Relaxed structures: Pnnm NiSb2(101) on P42/mnm GeO2(100)

2 cells of NiSb2(101) on 6 of GeO2(100), with [11-1] along [001]; the film is strained by −1.8% and −4.8% in the plane and +2.9% along its normal. The learned potential PET-MAD placed the film on the substrate, for up to three pairs of terminations. DFT then relaxed up to 6 Å on each side of the interface, with the rest of the substrate held and the rest of the film rigid, and the same atoms of each slab alone.

The interface (48 Ge, 16 Ni, 96 O and 32 Sb atoms), relaxed in r2SCAN+rVV10:
192
Lattice="8.6258 0 0 0 8.7991 0 0 0 43.2" pbc="T T F"
O 2.874 1.603 6.601
O 5.75 1.603 6.601
O 8.625 1.603 6.601
O 2.874 6.002 6.601
O 5.75 6.002 6.601
O 8.625 6.002 6.601
Ge 1.437 2.125 7.573
Ge 4.312 2.125 7.573
Ge 7.187 2.125 7.573
Ge 1.437 6.524 7.573
Ge 4.312 6.524 7.573
Ge 7.187 6.524 7.573
O 0 3.203 8.344
O 2.876 3.203 8.344
O 5.751 3.203 8.344
O 0 7.603 8.344
O 2.876 7.603 8.344
O 5.751 7.603 8.344
O 1.438 0.923 8.958
O 4.313 0.923 8.958
O 7.188 0.923 8.958
O 1.438 5.323 8.958
O 4.313 5.323 8.958
O 7.188 5.323 8.958
Ge 0 0.002 9.772
Ge 2.875 0.002 9.772
Ge 5.751 0.002 9.772
Ge 0 4.402 9.772
Ge 2.875 4.402 9.772
Ge 5.751 4.402 9.772
O 1.438 3.545 10.616
O 4.313 3.545 10.616
O 7.189 3.545 10.616
O 1.438 7.944 10.616
O 4.313 7.944 10.616
O 7.189 7.944 10.616
O 0 1.345 11.123
O 2.875 1.345 11.123
O 5.751 1.345 11.123
O 0 5.744 11.123
O 2.875 5.744 11.123
O 5.751 5.744 11.123
Ge 1.438 2.2 11.975
Ge 4.313 2.2 11.975
Ge 7.188 2.2 11.975
Ge 1.438 6.599 11.975
Ge 4.313 6.599 11.975
Ge 7.188 6.599 11.975
O 0 3.055 12.83
O 2.875 3.055 12.83
O 5.751 3.055 12.83
O 0 7.455 12.83
O 2.875 7.455 12.83
O 5.751 7.455 12.83
O 1.438 0.856 13.319
O 4.313 0.856 13.319
O 7.188 0.856 13.319
O 1.438 5.255 13.319
O 4.313 5.255 13.319
O 7.188 5.255 13.319
Ge 0 0 14.174
Ge 2.875 0 14.174
Ge 5.751 0 14.174
Ge 0 4.4 14.174
Ge 2.875 4.4 14.174
Ge 5.751 4.4 14.174
O 1.438 3.544 15.03
O 4.313 3.544 15.03
O 7.188 3.544 15.03
O 1.438 7.943 15.03
O 4.313 7.943 15.03
O 7.188 7.943 15.03
O 0 1.344 15.518
O 2.875 1.344 15.518
O 5.751 1.344 15.518
O 0 5.744 15.518
O 2.875 5.744 15.518
O 5.751 5.744 15.518
Ge 1.438 2.2 16.374
Ge 4.313 2.2 16.374
Ge 7.188 2.2 16.374
Ge 1.438 6.599 16.374
Ge 4.313 6.599 16.374
Ge 7.188 6.599 16.374
O 0 3.055 17.23
O 2.875 3.055 17.23
O 5.751 3.055 17.23
O 0 7.455 17.23
O 2.875 7.455 17.23
O 5.751 7.455 17.23
O 1.438 0.856 17.718
O 4.313 0.856 17.718
O 7.188 0.856 17.718
O 1.438 5.255 17.718
O 4.313 5.255 17.718
O 7.188 5.255 17.718
Ge 0 0 18.574
Ge 2.875 0 18.574
Ge 5.751 0 18.574
Ge 0 4.4 18.574
Ge 2.875 4.4 18.574
Ge 5.751 4.4 18.574
O 1.439 3.547 19.417
O 4.319 3.531 19.408
O 7.187 3.541 19.422
O 1.428 7.933 19.406
O 4.313 7.941 19.413
O 7.191 7.944 19.425
O 2.869 1.334 19.919
O 5.766 1.325 19.948
O 0.001 1.356 19.935
O 2.879 5.734 19.915
O 5.753 5.755 19.933
O 8.612 5.727 19.95
Ge 4.319 2.171 20.744
Ge 1.428 6.574 20.743
Ge 1.425 2.237 20.773
Ge 7.215 2.223 20.806
Ge 4.322 6.626 20.767
Ge 7.17 6.631 20.805
O 2.91 3.112 21.534
O 2.835 7.514 21.527
O 5.743 3.092 21.577
O 0.02 3.165 21.62
O 0.018 7.5 21.602
O 5.731 7.56 21.616
O 1.411 0.98 22.149
O 4.25 0.982 22.23
O 7.204 0.999 22.241
O 1.505 5.383 22.207
O 4.325 5.387 22.157
O 7.173 5.405 22.215
Ge 2.941 4.294 22.902
Ge 5.778 4.334 22.9
Ge 2.8 8.738 22.854
Ge 8.582 8.728 22.965
Ge 0.069 4.428 23.098
Ge 5.723 8.779 23.106
O 4.137 7.932 23.79
O 1.599 3.577 23.85
O 7.166 3.691 23.869
O 4.372 3.803 23.914
O 7.21 8.022 23.903
O 1.416 8.281 23.977
Sb 5.218 1.149 25.694
Sb 0.586 5.598 25.668
Sb 8.072 2.321 25.814
Sb 3.839 6.812 25.798
Ni 1.632 7.736 26.431
Ni 1.539 3.402 26.49
Ni 5.947 3.269 26.727
Ni 5.893 7.755 26.692
Sb 2.617 1.191 27.045
Sb 3.749 4.271 27.186
Sb 6.841 5.545 27.184
Sb 8.111 8.696 27.258
Sb 0.911 3.913 28.829
Sb 2.184 7.092 28.798
Sb 6.478 2.633 28.998
Sb 5.217 8.309 28.96
Ni 3.073 0.524 29.576
Ni 3.074 4.882 29.613
Ni 7.401 4.889 29.625
Ni 7.418 0.447 29.677
Sb 0.944 1.509 30.365
Sb 4.021 2.707 30.406
Sb 5.24 5.87 30.397
Sb 8.406 7.074 30.362
Sb 6.705 1.05 32.015
Sb 7.928 4.217 32.02
Sb 2.392 5.45 32.015
Sb 3.615 8.616 32.02
Ni 0.239 2.04 32.787
Ni 4.567 2.025 32.79
Ni 0.254 6.424 32.79
Ni 4.552 6.44 32.787
Sb 2.417 3.014 33.472
Sb 5.499 4.254 33.469
Sb 6.73 7.414 33.472
Sb 1.186 8.653 33.469
Sb 5.043 1.363 35.288
Sb 8.199 2.518 35.287
Sb 0.731 5.762 35.288
Sb 3.886 6.918 35.287
Ni 1.792 3.556 35.766
Ni 6.031 3.63 35.764
Ni 1.718 8.03 35.764
Ni 6.105 7.955 35.766
Sb 8.207 0.048 36.731
Sb 2.57 1.382 36.713
Sb 3.894 4.447 36.731
Sb 6.883 5.782 36.713

The strained slab of Pnnm NiSb2(101) alone (16 Ni and 32 Sb atoms), relaxed in r2SCAN+rVV10:
48
Lattice="8.6258 0 0 0 8.7991 0 0 0 25.6" pbc="T T F"
Sb 8.15 2.704 7.348
Sb 3.837 7.103 7.348
Sb 5.111 1.414 7.37
Sb 0.798 5.814 7.37
Ni 5.988 3.547 8.247
Ni 1.609 3.617 8.247
Ni 1.675 7.947 8.247
Ni 5.922 8.017 8.247
Sb 8.13 0.218 8.735
Sb 2.624 1.406 8.741
Sb 3.817 4.618 8.735
Sb 6.937 5.806 8.741
Sb 6.476 2.866 10.517
Sb 0.913 4.139 10.51
Sb 2.163 7.265 10.517
Sb 5.226 8.538 10.51
Ni 3.077 0.704 11.228
Ni 7.416 0.684 11.226
Ni 3.103 5.083 11.226
Ni 7.39 5.103 11.228
Sb 0.94 1.699 11.984
Sb 4.045 2.908 11.987
Sb 5.253 6.099 11.984
Sb 8.359 7.308 11.987
Sb 3.637 0.033 13.621
Sb 6.727 1.266 13.615
Sb 7.95 4.432 13.621
Sb 2.414 5.665 13.615
Ni 4.589 2.24 14.39
Ni 0.261 2.256 14.387
Ni 0.276 6.64 14.39
Ni 4.574 6.655 14.387
Sb 1.208 0.07 15.07
Sb 2.439 3.23 15.073
Sb 5.521 4.469 15.07
Sb 6.752 7.63 15.073
Sb 5.065 1.578 16.889
Sb 8.221 2.734 16.887
Sb 0.752 5.978 16.889
Sb 3.908 7.133 16.887
Ni 1.814 3.771 17.367
Ni 6.053 3.846 17.364
Ni 1.74 8.245 17.364
Ni 6.127 8.171 17.367
Sb 8.229 0.264 18.331
Sb 2.592 1.598 18.313
Sb 3.916 4.663 18.331
Sb 6.905 5.997 18.313
